Relaxed structures from a DFT study of these cases:
- RuO4 adsorbed on a full inhibitor layer of trichloro(propyl)silane (bound by Si(nPr)Cl3 → SiC3H7Cl2* + Cl*; 2.0 per nm²) on bare Cu(111)
- the reaction RuO4 → RuO3* + O* at a full inhibitor layer of trichloro(propyl)silane (bound by Si(nPr)Cl3 → SiC3H7Cl2* + Cl*; 2.0 per nm²) on bare Cu(111)
- the reaction RuO4 → RuO4* (between the inhibitors) at a full inhibitor layer of trichloro(propyl)silane (bound by Si(nPr)Cl3 → SiC3H7Cl2* + Cl*; 2.0 per nm²) on bare Cu(111)
- the reaction [C3H6Cl2Si]H* + RuO4 → [C3H6Cl2Si]ORuO2(OH)* at a full inhibitor layer of trichloro(propyl)silane (bound by Si(nPr)Cl3 → SiC3H7Cl2* + Cl*; 2.0 per nm²) on bare Cu(111)
- RuO4 adsorbed on a full inhibitor layer of trichloro(propyl)silane (bound by Si(nPr)Cl3 → SiC3H7Cl2* + Cl*; 2.0 per nm²), less one molecule per cell, on bare Cu(111)
- the reaction RuO4 → RuO3* + O* at a full inhibitor layer of trichloro(propyl)silane (bound by Si(nPr)Cl3 → SiC3H7Cl2* + Cl*; 2.0 per nm²), less one molecule per cell, on bare Cu(111)

They can include metastable forms and reference structures, such as a clean host or a free molecule. Learned potentials proposed many of the starting structures, and made any amorphous part.

A slab (C9Cl9Cu108H21O4RuSi3), relaxed in r2SCAN+rVV10 with the first 54 atoms held:
155
Lattice="13.0813 0 0 -6.5407 11.3288 0 0 0 25" pbc="T T F"
Cu 2.907 0 6
Cu 7.267 0 6
Cu 11.628 0 6
Cu 0.727 1.259 6
Cu 5.087 1.259 6
Cu 9.448 1.259 6
Cu -1.454 2.518 6
Cu 2.907 2.518 6
Cu 7.267 2.518 6
Cu 0.727 3.776 6
Cu 5.087 3.776 6
Cu 9.448 3.776 6
Cu -1.454 5.035 6
Cu 2.907 5.035 6
Cu 7.267 5.035 6
Cu -3.634 6.294 6
Cu 0.727 6.294 6
Cu 5.087 6.294 6
Cu -1.454 7.553 6
Cu 2.907 7.553 6
Cu 7.267 7.553 6
Cu -3.634 8.811 6
Cu 0.727 8.811 6
Cu 5.087 8.811 6
Cu -5.814 10.07 6
Cu -1.453 10.07 6
Cu 2.907 10.07 6
Cu 1.454 0 8.056
Cu 5.814 0 8.056
Cu 10.174 0 8.056
Cu -0.727 1.259 8.056
Cu 3.634 1.259 8.056
Cu 7.994 1.259 8.056
Cu 1.454 2.518 8.056
Cu 5.814 2.518 8.056
Cu 10.174 2.518 8.056
Cu -0.727 3.776 8.056
Cu 3.634 3.776 8.056
Cu 7.994 3.776 8.056
Cu -2.907 5.035 8.056
Cu 1.454 5.035 8.056
Cu 5.814 5.035 8.056
Cu -0.727 6.294 8.056
Cu 3.634 6.294 8.056
Cu 7.994 6.294 8.056
Cu -2.907 7.553 8.056
Cu 1.454 7.553 8.056
Cu 5.814 7.553 8.056
Cu -5.087 8.811 8.056
Cu -0.727 8.811 8.056
Cu 3.634 8.811 8.056
Cu -2.907 10.07 8.056
Cu 1.454 10.07 8.056
Cu 5.814 10.07 8.056
Cu 8.717 -0.001 10.092
Cu 2.176 1.249 10.073
Cu 10.897 1.25 10.09
Cu 6.532 1.262 10.085
Cu -0.017 2.512 10.093
Cu 4.364 2.51 10.119
Cu 8.71 2.49 10.11
Cu -2.17 3.759 10.111
Cu 2.169 3.777 10.111
Cu 6.529 3.757 10.123
Cu -0.011 5.037 10.098
Cu 4.356 5.024 10.098
Cu 8.713 5.025 10.072
Cu -2.175 6.282 10.117
Cu 2.17 6.263 10.121
Cu 6.523 6.297 10.108
Cu -0.01 7.528 10.122
Cu 4.373 7.536 10.121
Cu 8.712 7.556 10.101
Cu -2.185 8.799 10.095
Cu 2.173 8.797 10.07
Cu 6.528 8.813 10.091
Cu -4.366 10.044 10.112
Cu -0.017 10.063 10.099
Cu 4.367 10.057 10.116
Cu -2.166 11.31 10.113
Cu 6.531 11.309 10.114
Cu 2.903 0.012 12.082
Cu 7.25 0 12.123
Cu 9.431 1.231 12.145
Cu 0.75 1.259 12.085
Cu 2.878 2.491 12.109
Cu 9.424 3.784 12.075
Cu 7.282 5.048 12.097
Cu 9.413 6.272 12.089
Cu -1.443 7.517 12.146
Cu 2.889 7.56 12.086
Cu 0.748 8.812 12.096
Cu 2.879 10.036 12.086
Cu 5.089 11.291 12.137
Cu 5.075 1.243 12.176
Cu -1.442 2.507 12.16
Cu 7.27 2.51 12.191
Cu 5.093 3.732 12.155
Cu 0.697 3.771 12.155
Cu -1.473 5.016 12.186
Cu 2.882 5.007 12.165
Cu 0.732 6.291 12.205
Cu 5.098 6.292 12.172
Cu 7.251 7.57 12.168
Cu -3.649 8.787 12.161
Cu 5.072 8.795 12.202
Cu -5.808 10.063 12.175
Cu -1.44 10.065 12.168
Cl 10.925 1.207 14.004
Cl 4.375 4.983 14.005
Cl -2.172 8.746 14.02
Si 6.979 0.811 14.236
Si 0.013 4.459 14.248
Si 6.85 8.596 14.229
H 2.305 10.78 14.601
Cl -2.038 4.92 14.735
Cl -5.512 10.591 14.69
Cl 7.683 2.753 14.764
Cl 0.951 6.293 14.827
H 0.514 9.203 14.795
H 2.25 2.372 14.868
H 7.479 5.624 14.877
Cl 4.815 8.759 14.864
Cl 4.985 0.945 14.979
C 1.529 10.985 15.365
H -0.171 2.391 15.513
H -4.334 7.701 15.456
C 0.451 3.284 15.639
C 7.664 7.639 15.617
C 0.939 9.617 15.719
C 1.923 2.906 15.773
H 2.538 3.808 15.829
C 7.221 6.19 15.783
H 6.131 6.142 15.868
H 1.789 8.976 15.977
O 8.843 0.212 16.406
H 7.444 8.214 16.525
H 0.1 3.784 16.552
H -0.991 10.125 16.602
C -0.089 9.56 16.838
H 6.316 0.952 16.934
H 8.947 5.516 16.92
H 1.602 1.11 16.952
C 2.168 2.042 17.005
C 7.858 5.54 17.004
H -0.39 8.523 16.996
H 3.225 1.795 17.114
H 7.514 4.513 17.134
O 6.646 1.381 17.739
O 9.216 2.664 17.828
H 0.319 9.927 17.781
H 1.856 2.569 17.91
H 7.604 6.096 17.91
Ru 8.489 1.157 17.992
O 8.693 0.086 19.268

A slab (C9Cl9Cu108H21O4RuSi3), relaxed in r2SCAN+rVV10 with the first 54 atoms held:
155
Lattice="13.0813 0 0 -6.5407 11.3288 0 0 0 25" pbc="T T F"
Cu 2.907 0 6
Cu 7.267 0 6
Cu 11.628 0 6
Cu 0.727 1.259 6
Cu 5.087 1.259 6
Cu 9.448 1.259 6
Cu -1.454 2.518 6
Cu 2.907 2.518 6
Cu 7.267 2.518 6
Cu 0.727 3.776 6
Cu 5.087 3.776 6
Cu 9.448 3.776 6
Cu -1.454 5.035 6
Cu 2.907 5.035 6
Cu 7.267 5.035 6
Cu -3.634 6.294 6
Cu 0.727 6.294 6
Cu 5.087 6.294 6
Cu -1.454 7.553 6
Cu 2.907 7.553 6
Cu 7.267 7.553 6
Cu -3.634 8.811 6
Cu 0.727 8.811 6
Cu 5.087 8.811 6
Cu -5.814 10.07 6
Cu -1.453 10.07 6
Cu 2.907 10.07 6
Cu 1.454 0 8.056
Cu 5.814 0 8.056
Cu 10.174 0 8.056
Cu -0.727 1.259 8.056
Cu 3.634 1.259 8.056
Cu 7.994 1.259 8.056
Cu 1.454 2.518 8.056
Cu 5.814 2.518 8.056
Cu 10.174 2.518 8.056
Cu -0.727 3.776 8.056
Cu 3.634 3.776 8.056
Cu 7.994 3.776 8.056
Cu -2.907 5.035 8.056
Cu 1.454 5.035 8.056
Cu 5.814 5.035 8.056
Cu -0.727 6.294 8.056
Cu 3.634 6.294 8.056
Cu 7.994 6.294 8.056
Cu -2.907 7.553 8.056
Cu 1.454 7.553 8.056
Cu 5.814 7.553 8.056
Cu -5.087 8.811 8.056
Cu -0.727 8.811 8.056
Cu 3.634 8.811 8.056
Cu -2.907 10.07 8.056
Cu 1.454 10.07 8.056
Cu 5.814 10.07 8.056
Cu 2.176 1.248 10.073
Cu 10.898 1.249 10.091
Cu 6.531 1.262 10.087
Cu -0.017 2.511 10.092
Cu 4.364 2.509 10.118
Cu 8.71 2.489 10.111
Cu -2.169 3.759 10.111
Cu 2.169 3.777 10.111
Cu 6.53 3.756 10.124
Cu -0.011 5.037 10.099
Cu 4.356 5.024 10.098
Cu 8.713 5.024 10.072
Cu -2.175 6.281 10.119
Cu 2.169 6.262 10.121
Cu 6.523 6.296 10.108
Cu -0.01 7.528 10.123
Cu 4.373 7.535 10.121
Cu 8.712 7.556 10.102
Cu -2.185 8.798 10.096
Cu 2.173 8.796 10.07
Cu 6.527 8.813 10.094
Cu -4.367 10.043 10.113
Cu -0.018 10.063 10.099
Cu 4.367 10.056 10.117
Cu -2.166 11.309 10.113
Cu 2.177 11.328 10.092
Cu 6.532 11.307 10.115
Cu 2.903 0.012 12.082
Cu 7.25 0 12.123
Cu 9.433 1.23 12.145
Cu 0.75 1.258 12.085
Cu 2.878 2.489 12.11
Cu 9.425 3.784 12.076
Cu 7.283 5.047 12.098
Cu 9.414 6.271 12.09
Cu -1.443 7.517 12.148
Cu 2.888 7.559 12.086
Cu 0.748 8.812 12.097
Cu 2.879 10.036 12.087
Cu 5.09 11.29 12.136
Cu 5.074 1.242 12.176
Cu -1.441 2.508 12.16
Cu 7.272 2.51 12.193
Cu 5.094 3.73 12.155
Cu 0.698 3.769 12.153
Cu -1.472 5.015 12.187
Cu 2.883 5.005 12.164
Cu 0.733 6.292 12.206
Cu 5.098 6.29 12.171
Cu 7.251 7.568 12.169
Cu -3.649 8.786 12.161
Cu 5.07 8.794 12.203
Cu -5.808 10.063 12.18
Cu -1.441 10.065 12.168
Cl 10.935 1.206 14.001
Cl 4.375 4.978 14.003
Cl -2.177 8.746 14.022
Si 6.991 0.808 14.238
Si 0.022 4.453 14.248
Si 6.848 8.579 14.232
H 2.311 10.768 14.604
Cl -2.029 4.905 14.74
Cl -5.51 10.572 14.694
Cl 7.7 2.75 14.762
Cl 0.959 6.291 14.824
H 0.503 9.206 14.805
H 2.3 2.422 14.87
H 7.394 5.605 14.885
Cl 4.811 8.756 14.86
Cl 4.997 0.947 14.98
C 1.536 10.98 15.368
H -0.131 2.373 15.498
H -4.346 7.65 15.45
C 0.47 3.278 15.637
C 7.653 7.614 15.621
C 0.938 9.617 15.726
C 1.95 2.932 15.78
C 7.176 6.177 15.798
H 2.541 3.848 15.859
H 6.088 6.16 15.911
H 1.783 8.968 15.979
O 8.852 0.206 16.407
H 0.1 3.763 16.55
H 7.454 8.199 16.528
H -0.984 10.141 16.62
C -0.085 9.568 16.85
H 6.324 0.971 16.935
H 1.673 1.102 16.918
H 8.91 5.44 16.883
C 2.203 2.053 17
C 7.826 5.505 17
H -0.394 8.534 17.01
H 3.267 1.843 17.123
H 7.447 4.493 17.14
O 6.659 1.395 17.741
O 9.238 2.658 17.827
H 0.331 9.932 17.791
H 1.856 2.55 17.909
H 7.621 6.07 17.913
Ru 8.501 1.158 17.992
O 8.699 0.087 19.268

A slab (C6Cl6Cu108H14O4RuSi2), relaxed in r2SCAN+rVV10 with the first 54 atoms held:
141
Lattice="13.0813 0 0 -6.5407 11.3288 0 0 0 25" pbc="T T F"
Cu 2.907 0 6
Cu 7.267 0 6
Cu 11.628 0 6
Cu 0.727 1.259 6
Cu 5.087 1.259 6
Cu 9.448 1.259 6
Cu -1.454 2.518 6
Cu 2.907 2.518 6
Cu 7.267 2.518 6
Cu 0.727 3.776 6
Cu 5.087 3.776 6
Cu 9.448 3.776 6
Cu -1.454 5.035 6
Cu 2.907 5.035 6
Cu 7.267 5.035 6
Cu -3.634 6.294 6
Cu 0.727 6.294 6
Cu 5.087 6.294 6
Cu -1.454 7.553 6
Cu 2.907 7.553 6
Cu 7.267 7.553 6
Cu -3.634 8.811 6
Cu 0.727 8.811 6
Cu 5.087 8.811 6
Cu -5.814 10.07 6
Cu -1.453 10.07 6
Cu 2.907 10.07 6
Cu 1.454 0 8.056
Cu 5.814 0 8.056
Cu 10.174 0 8.056
Cu -0.727 1.259 8.056
Cu 3.634 1.259 8.056
Cu 7.994 1.259 8.056
Cu 1.454 2.518 8.056
Cu 5.814 2.518 8.056
Cu 10.174 2.518 8.056
Cu -0.727 3.776 8.056
Cu 3.634 3.776 8.056
Cu 7.994 3.776 8.056
Cu -2.907 5.035 8.056
Cu 1.454 5.035 8.056
Cu 5.814 5.035 8.056
Cu -0.727 6.294 8.056
Cu 3.634 6.294 8.056
Cu 7.994 6.294 8.056
Cu -2.907 7.553 8.056
Cu 1.454 7.553 8.056
Cu 5.814 7.553 8.056
Cu -5.087 8.811 8.056
Cu -0.727 8.811 8.056
Cu 3.634 8.811 8.056
Cu -2.907 10.07 8.056
Cu 1.454 10.07 8.056
Cu 5.814 10.07 8.056
Cu 2.181 1.246 10.098
Cu 6.557 1.248 10.08
Cu 10.896 1.249 10.098
Cu -0.016 2.519 10.11
Cu 4.341 2.521 10.083
Cu 8.71 2.495 10.128
Cu -2.169 3.756 10.111
Cu 2.157 3.751 10.125
Cu 6.528 3.753 10.113
Cu -0.011 5.041 10.094
Cu 4.361 5.012 10.106
Cu 8.711 5.021 10.077
Cu -2.179 6.277 10.108
Cu 2.16 6.27 10.099
Cu 6.533 6.284 10.077
Cu -0.017 7.528 10.123
Cu 4.362 7.548 10.085
Cu 8.711 7.556 10.096
Cu -2.183 8.805 10.114
Cu 2.178 8.797 10.07
Cu 6.528 8.809 10.078
Cu -4.374 10.053 10.146
Cu -0.02 10.062 10.116
Cu 4.379 10.06 10.116
Cu -2.193 11.288 10.093
Cu 2.18 11.32 10.118
Cu 6.533 11.307 10.117
Cu 5.099 1.252 11.968
Cu 0.707 1.262 12.08
Cu 9.431 3.795 12.087
Cu 2.911 5.031 12.122
Cu 7.275 5.074 12.105
Cu 5.073 6.276 12.098
Cu 9.417 6.271 12.085
Cu -1.443 7.514 12.145
Cu 2.917 7.526 12.092
Cu 7.224 7.557 12.115
Cu 0.781 8.77 12.078
Cu 2.913 10.018 12.088
Cu 9.432 1.254 12.171
Cu -1.447 2.513 12.178
Cu 2.846 2.564 12.196
Cu 7.313 2.551 12.21
Cu 0.697 3.799 12.187
Cu 5.069 3.823 12.198
Cu -1.467 5.015 12.174
Cu 0.744 6.28 12.211
Cu -3.671 8.773 12.165
Cu 5.079 8.773 12.186
Cu -1.437 10.012 12.22
Cu 7.243 10.054 12.202
Cu -3.678 11.292 12.165
Cu 0.809 11.294 12.182
Cu 5.083 11.29 12.156
O 3.584 1.242 13.47
O -0.573 11.296 13.526
O 5.891 2.678 13.579
Cl 10.889 1.197 14.03
Cl -2.332 8.555 14.046
Si 0.061 4.701 14.246
Si 6.643 8.315 14.224
H 7.225 5.258 14.287
Ru 5.127 1.276 14.627
H 3.113 4.759 14.736
Cl -2.013 4.952 14.77
Cl 0.81 6.655 14.758
H 2.202 2.44 14.869
Cl 4.614 8.501 14.871
Cl -5.631 10.184 14.851
H 5.757 5.622 15.177
C 6.85 5.642 15.256
C 7.348 7.073 15.445
H 8.441 7.12 15.376
H -0.088 2.786 15.691
C 2.052 3.12 15.712
C 0.613 3.629 15.688
C 3.116 4.209 15.686
H 4.113 3.782 15.812
H 6.962 3.677 16.158
O 5.077 1.238 16.288
C 7.309 4.693 16.354
H 8.399 4.674 16.423
H 7.071 7.447 16.439
H 2.963 4.943 16.482
H 2.185 2.51 16.611
H 0.388 4.231 16.578
H 6.916 5.004 17.325

A slab (C6Cl6Cu108H14O4RuSi2), relaxed in r2SCAN+rVV10 with the first 54 atoms held:
141
Lattice="13.0813 0 0 -6.5407 11.3288 0 0 0 25" pbc="T T F"
Cu 2.907 0 6
Cu 7.267 0 6
Cu 11.628 0 6
Cu 0.727 1.259 6
Cu 5.087 1.259 6
Cu 9.448 1.259 6
Cu -1.454 2.518 6
Cu 2.907 2.518 6
Cu 7.267 2.518 6
Cu 0.727 3.776 6
Cu 5.087 3.776 6
Cu 9.448 3.776 6
Cu -1.454 5.035 6
Cu 2.907 5.035 6
Cu 7.267 5.035 6
Cu -3.634 6.294 6
Cu 0.727 6.294 6
Cu 5.087 6.294 6
Cu -1.454 7.553 6
Cu 2.907 7.553 6
Cu 7.267 7.553 6
Cu -3.634 8.811 6
Cu 0.727 8.811 6
Cu 5.087 8.811 6
Cu -5.814 10.07 6
Cu -1.453 10.07 6
Cu 2.907 10.07 6
Cu 1.454 0 8.056
Cu 5.814 0 8.056
Cu 10.174 0 8.056
Cu -0.727 1.259 8.056
Cu 3.634 1.259 8.056
Cu 7.994 1.259 8.056
Cu 1.454 2.518 8.056
Cu 5.814 2.518 8.056
Cu 10.174 2.518 8.056
Cu -0.727 3.776 8.056
Cu 3.634 3.776 8.056
Cu 7.994 3.776 8.056
Cu -2.907 5.035 8.056
Cu 1.454 5.035 8.056
Cu 5.814 5.035 8.056
Cu -0.727 6.294 8.056
Cu 3.634 6.294 8.056
Cu 7.994 6.294 8.056
Cu -2.907 7.553 8.056
Cu 1.454 7.553 8.056
Cu 5.814 7.553 8.056
Cu -5.087 8.811 8.056
Cu -0.727 8.811 8.056
Cu 3.634 8.811 8.056
Cu -2.907 10.07 8.056
Cu 1.454 10.07 8.056
Cu 5.814 10.07 8.056
Cu 2.178 1.249 10.1
Cu 6.552 1.245 10.086
Cu 10.893 1.249 10.097
Cu -0.016 2.521 10.112
Cu 4.34 2.522 10.084
Cu 8.709 2.497 10.128
Cu 2.166 3.75 10.112
Cu 6.533 3.753 10.111
Cu 10.91 3.753 10.113
Cu -0.013 5.042 10.088
Cu 4.366 5.013 10.109
Cu 8.721 5.04 10.107
Cu -2.19 6.272 10.112
Cu 2.164 6.269 10.095
Cu 6.535 6.28 10.077
Cu -0.018 7.525 10.122
Cu 4.362 7.545 10.079
Cu 8.707 7.544 10.112
Cu -2.184 8.8 10.107
Cu 2.182 8.795 10.071
Cu 6.536 8.808 10.08
Cu -0.01 10.061 10.097
Cu 4.379 10.059 10.111
Cu -2.2 11.299 10.083
Cu 2.174 11.321 10.124
Cu 6.531 11.308 10.116
Cu -4.373 10.055 10.151
Cu 5.081 1.258 11.974
Cu 0.7 1.266 12.082
Cu 9.434 3.791 12.097
Cu 2.916 5.027 12.122
Cu 7.276 5.065 12.11
Cu 5.072 6.27 12.105
Cu -1.411 7.527 12.133
Cu 2.916 7.525 12.092
Cu 7.195 7.555 12.122
Cu -3.667 8.822 12.15
Cu 0.77 8.772 12.077
Cu -1.454 10.019 12.146
Cu 2.904 10.019 12.086
Cu 9.424 1.252 12.173
Cu 7.312 2.535 12.211
Cu 11.632 2.507 12.183
Cu 2.851 2.552 12.2
Cu 0.718 3.797 12.161
Cu 5.07 3.818 12.199
Cu -1.451 4.997 12.159
Cu 0.75 6.268 12.205
Cu 9.424 6.271 12.177
Cu 5.072 8.772 12.163
Cu 7.238 10.062 12.202
Cu -3.684 11.301 12.181
Cu 0.788 11.285 12.196
Cu 5.082 11.283 12.15
O 3.504 1.242 13.534
O 5.858 2.597 13.546
O -0.673 11.208 13.505
Cl 10.87 1.13 14.02
Cl -2.81 7.685 13.99
Si 6.484 8.174 14.248
Si 0.383 4.731 14.252
H 7.183 5.2 14.253
Ru 5.082 1.217 14.631
Cl 0.779 6.811 14.723
H 3.384 3.567 14.806
Cl 4.441 8.411 14.841
Cl -5.751 10.033 14.86
Cl -1.604 4.54 14.952
H 5.7 5.347 15.177
C 6.785 5.484 15.249
H 3.089 5.23 15.276
H 1.209 2.82 15.549
C 7.126 6.945 15.518
C 1.4 3.898 15.588
C 2.902 4.19 15.571
H 8.21 7.077 15.579
H 7.117 3.497 16.046
O 5.099 1.162 16.291
C 7.379 4.532 16.276
H 8.468 4.614 16.29
H 0.956 4.264 16.523
H 6.707 7.268 16.48
C 3.534 3.936 16.936
H 4.617 4.064 16.905
H 3.335 2.919 17.277
H 7.014 4.76 17.28
H 3.129 4.63 17.676

A slab (C6Cl6Cu108H14O4RuSi2), relaxed in r2SCAN+rVV10 with the first 54 atoms held:
141
Lattice="13.0813 0 0 -6.5407 11.3288 0 0 0 25" pbc="T T F"
Cu 2.907 0 6
Cu 7.267 0 6
Cu 11.628 0 6
Cu 0.727 1.259 6
Cu 5.087 1.259 6
Cu 9.448 1.259 6
Cu -1.454 2.518 6
Cu 2.907 2.518 6
Cu 7.267 2.518 6
Cu 0.727 3.776 6
Cu 5.087 3.776 6
Cu 9.448 3.776 6
Cu -1.454 5.035 6
Cu 2.907 5.035 6
Cu 7.267 5.035 6
Cu -3.634 6.294 6
Cu 0.727 6.294 6
Cu 5.087 6.294 6
Cu -1.454 7.553 6
Cu 2.907 7.553 6
Cu 7.267 7.553 6
Cu -3.634 8.811 6
Cu 0.727 8.811 6
Cu 5.087 8.811 6
Cu -5.814 10.07 6
Cu -1.453 10.07 6
Cu 2.907 10.07 6
Cu 1.454 0 8.056
Cu 5.814 0 8.056
Cu 10.174 0 8.056
Cu -0.727 1.259 8.056
Cu 3.634 1.259 8.056
Cu 7.994 1.259 8.056
Cu 1.454 2.518 8.056
Cu 5.814 2.518 8.056
Cu 10.174 2.518 8.056
Cu -0.727 3.776 8.056
Cu 3.634 3.776 8.056
Cu 7.994 3.776 8.056
Cu -2.907 5.035 8.056
Cu 1.454 5.035 8.056
Cu 5.814 5.035 8.056
Cu -0.727 6.294 8.056
Cu 3.634 6.294 8.056
Cu 7.994 6.294 8.056
Cu -2.907 7.553 8.056
Cu 1.454 7.553 8.056
Cu 5.814 7.553 8.056
Cu -5.087 8.811 8.056
Cu -0.727 8.811 8.056
Cu 3.634 8.811 8.056
Cu -2.907 10.07 8.056
Cu 1.454 10.07 8.056
Cu 5.814 10.07 8.056
Cu 2.16 1.247 10.099
Cu 6.537 1.249 10.129
Cu 10.909 1.242 10.104
Cu 0.007 2.516 10.109
Cu 4.36 2.505 10.092
Cu 8.698 2.505 10.105
Cu 6.541 3.746 10.122
Cu -2.163 3.754 10.117
Cu 2.173 3.762 10.082
Cu -0.019 5.027 10.086
Cu 4.363 5.009 10.102
Cu 8.708 5.024 10.074
Cu -2.182 6.277 10.11
Cu 2.163 6.281 10.075
Cu 6.537 6.284 10.076
Cu -0.02 7.521 10.103
Cu 4.365 7.554 10.09
Cu 8.714 7.55 10.095
Cu -2.194 8.795 10.087
Cu 2.186 8.814 10.094
Cu 6.52 8.813 10.097
Cu -4.375 10.034 10.111
Cu -0.025 10.062 10.101
Cu -2.173 11.319 10.12
Cu 2.158 11.312 10.096
Cu 4.37 10.075 10.153
Cu 6.529 11.311 10.151
Cu 9.442 1.317 12.074
Cu 2.876 2.528 12.104
Cu -1.45 2.563 12.142
Cu 0.745 3.849 12.142
Cu 9.447 3.794 12.092
Cu 2.921 5.041 12.093
Cu 7.28 5.046 12.11
Cu 5.08 6.278 12.094
Cu 9.422 6.26 12.092
Cu -1.456 7.51 12.14
Cu 2.909 7.527 12.088
Cu 7.25 7.527 12.117
Cu 0.727 8.758 12.066
Cu -3.668 11.317 12.081
Cu 0.644 11.262 12.147
Cu 4.995 1.211 12.201
Cu 0.77 1.259 12.156
Cu 5.057 3.84 12.185
Cu -1.469 5.04 12.195
Cu 0.741 6.273 12.165
Cu -3.662 8.762 12.171
Cu 5.092 8.76 12.198
Cu 2.883 9.99 12.152
Cu 7.27 10.031 12.189
Cu -1.504 10.059 12.152
Cu 7.334 2.517 12.303
Cu 5.094 11.297 12.263
O 5.727 2.519 13.31
O 3.368 11.319 13.51
Cl -0.567 1.5 14.016
Cl -2.074 8.759 14.005
O 0.553 11.063 14.077
H 2.591 2.563 14.246
Ru 8.416 0.877 14.349
Si 0.566 4.857 14.269
H 7.802 5.15 14.336
Si 6.923 8.127 14.276
Cl 1.323 6.823 14.736
H 3.447 3.996 14.804
H 5.36 5.476 14.843
Cl 4.886 8.402 14.848
Cl -1.441 5.017 14.939
Cl -5.346 10.001 14.865
C 2.764 3.205 15.134
C 7.473 5.456 15.349
O 8.655 2.122 15.426
H 5.946 3.931 15.452
C 7.703 6.955 15.522
H 8.774 7.187 15.463
C 1.428 3.798 15.568
C 6.037 5.011 15.569
H 4.366 1.932 15.822
H 0.731 3.005 15.852
H 8.138 4.909 16.025
C 3.434 2.354 16.202
H 1.56 4.447 16.441
H 2.781 1.532 16.507
H 7.361 7.288 16.51
H 5.687 5.292 16.566
H 3.663 2.95 17.088
